Relaxed point defects in Hf3BN2 (Immm)

Each is one defect in a periodic cell, named by the atoms that it adds and removes. Nearby atoms may have rearranged, and its site needn't be the most stable one. Unless it was free, the lattice is the bulk crystal's, which may come from another functional.

Ge in place of one Hf atom (B9GeHf26N18), relaxed in r2SCAN:
54
Lattice="4.911 6.9056 4.9116 -4.911 6.9056 4.9116 -4.911 -6.9056 4.9116" pbc="T T T"
Hf 0 0 0.052
Hf -1.631 -2.263 1.659
Hf -1.631 2.263 1.659
N -3.262 -2.297 3.283
N -3.262 2.297 3.283
N 0 2.397 3.309
Ge 0 0 3.648
B -4.911 -4.611 4.915
B -1.629 0 4.916
Hf -1.628 2.334 4.909
Hf 1.628 2.334 4.909
B -4.911 4.611 4.915
B -1.641 4.608 4.91
B 1.641 4.608 4.91
N -3.156 6.906 6.435
N 3.156 6.906 6.435
N -3.276 -2.305 6.531
Hf -3.266 0 6.537
N -3.276 2.305 6.531
N 0 2.308 6.539
N 0 6.906 6.545
Hf 0 0 6.605
Hf -3.28 4.643 6.571
Hf 0 4.614 6.56
Hf -3.28 9.168 6.571
Hf 0 9.197 6.56
N -4.911 0 8.146
Hf -1.642 6.906 8.137
Hf 1.642 6.906 8.137
Hf -4.911 -2.28 8.16
Hf -1.641 -2.302 8.165
N -8.181 0 8.197
N -1.641 0 8.197
Hf -4.911 2.28 8.16
Hf -1.641 2.302 8.165
N -4.911 4.509 8.22
N -1.649 4.609 8.194
N -1.649 9.202 8.194
Hf -6.545 0 9.791
Hf -3.277 0 9.791
B -6.552 2.298 9.821
B -3.27 2.298 9.821
Hf -6.539 4.572 9.82
Hf -3.283 4.572 9.82
Hf 0 4.601 9.821
B -3.282 6.906 9.827
B 0 6.906 9.795
Hf 0 9.21 9.821
N -1.635 4.601 11.443
Hf -1.645 6.906 11.448
N -1.635 9.211 11.443
N -4.911 4.597 11.451
Hf -3.27 4.604 13.077
Hf -3.27 9.207 13.077

Ge in place of one B atom (B8GeHf27N18), relaxed in r2SCAN:
54
Lattice="4.911 6.9056 4.9116 -4.911 6.9056 4.9116 -4.911 -6.9056 4.9116" pbc="T T T"
Hf -1.631 2.309 1.654
Hf -0.098 0.003 3.149
N -3.269 -2.301 3.291
N -3.269 2.307 3.291
N 0 2.311 3.283
B -4.906 -4.6 4.913
Hf -4.9 -2.304 4.913
Hf -1.639 -2.304 4.913
B -4.906 0.003 4.913
B -1.633 0.003 4.913
Hf -4.9 2.309 4.913
Hf -1.639 2.309 4.913
Hf 1.642 2.456 4.913
B -4.906 4.606 4.913
B -1.633 4.605 4.913
B 1.642 4.64 4.913
Hf -4.897 6.908 4.913
Hf -1.642 6.908 4.913
Hf 1.642 6.908 4.913
N -6.539 -2.306 6.544
N -3.269 -2.301 6.536
N -6.538 2.311 6.544
N -3.269 2.307 6.536
N 0 2.311 6.544
N -3.269 6.908 6.52
N 0.029 6.908 6.526
N 3.254 6.908 6.526
Hf -3.269 0.003 6.562
Hf -6.542 4.602 6.566
Hf -3.269 4.605 6.558
Hf 0.003 4.602 6.566
Hf -3.269 9.211 6.558
Hf 0.003 9.215 6.566
Hf -6.441 0.003 6.678
Hf -0.098 0.003 6.678
Hf -1.53 6.908 8.06
Hf -4.908 -2.304 8.172
N -8.18 0.003 8.218
N -4.882 0.003 8.212
N -1.657 0.003 8.212
Hf -4.908 2.309 8.172
Hf -1.631 2.309 8.172
N -4.911 4.599 8.194
N -1.628 4.599 8.195
Hf 1.642 6.908 8.176
N -1.627 9.217 8.194
B -6.544 2.305 9.825
B -3.269 2.27 9.825
Hf -3.269 4.455 9.825
Ge -3.269 6.908 9.825
N -4.911 4.599 11.455
Hf -6.542 4.602 13.084
Hf -3.269 4.605 13.092
Hf -3.269 9.211 13.092

Ge in place of one N atom (B9GeHf27N17), relaxed in r2SCAN:
54
Lattice="4.911 6.9056 4.9116 -4.911 6.9056 4.9116 -4.911 -6.9056 4.9116" pbc="T T T"
Hf -1.641 -2.309 1.652
Hf -1.641 2.309 1.652
N -3.274 -2.305 3.279
Hf -0.105 0 3.345
N -3.274 2.305 3.279
N -0.031 2.328 3.307
Hf -0.008 4.593 3.269
B -4.879 0 4.938
B -1.669 0 4.938
Hf -1.629 2.31 4.903
B -1.633 4.59 4.905
B 1.637 4.599 4.914
Hf 1.637 6.906 4.944
N -3.274 -2.257 6.543
N -3.274 2.257 6.543
N 0.006 2.303 6.539
Ge -3.274 6.906 6.521
N 0.04 6.906 6.538
N 3.234 6.906 6.538
Hf -3.274 -4.436 6.583
Hf -3.274 0 6.594
Hf -3.274 4.436 6.583
Hf 0.004 4.597 6.563
Hf 0.004 9.215 6.563
N -4.885 0 8.166
N -1.663 0 8.166
Hf -4.919 2.313 8.18
Hf -1.629 2.313 8.18
Hf 1.637 2.303 8.163
N -4.942 4.578 8.219
N -1.606 4.578 8.219
Hf 1.637 6.906 8.165
N -1.606 9.234 8.219
Hf -1.629 11.499 8.18
Hf -1.532 6.906 8.256
Hf -6.422 0 9.707
Hf -0.126 0 9.707
B -6.544 2.315 9.816
B -3.274 2.306 9.826
B -0.004 2.315 9.816
Hf -6.54 4.596 9.815
Hf -3.274 4.605 9.821
Hf -0.008 4.596 9.815
B -3.274 6.906 9.833
Hf -3.274 9.206 9.821
Hf -0.008 9.215 9.815
B -0.004 11.496 9.816
N -4.905 4.602 11.45
N -1.643 4.602 11.45
Hf -4.894 6.906 11.462
Hf -1.654 6.906 11.462
N -1.643 9.209 11.45
Hf -3.274 4.602 13.075
N -3.274 6.906 13.067
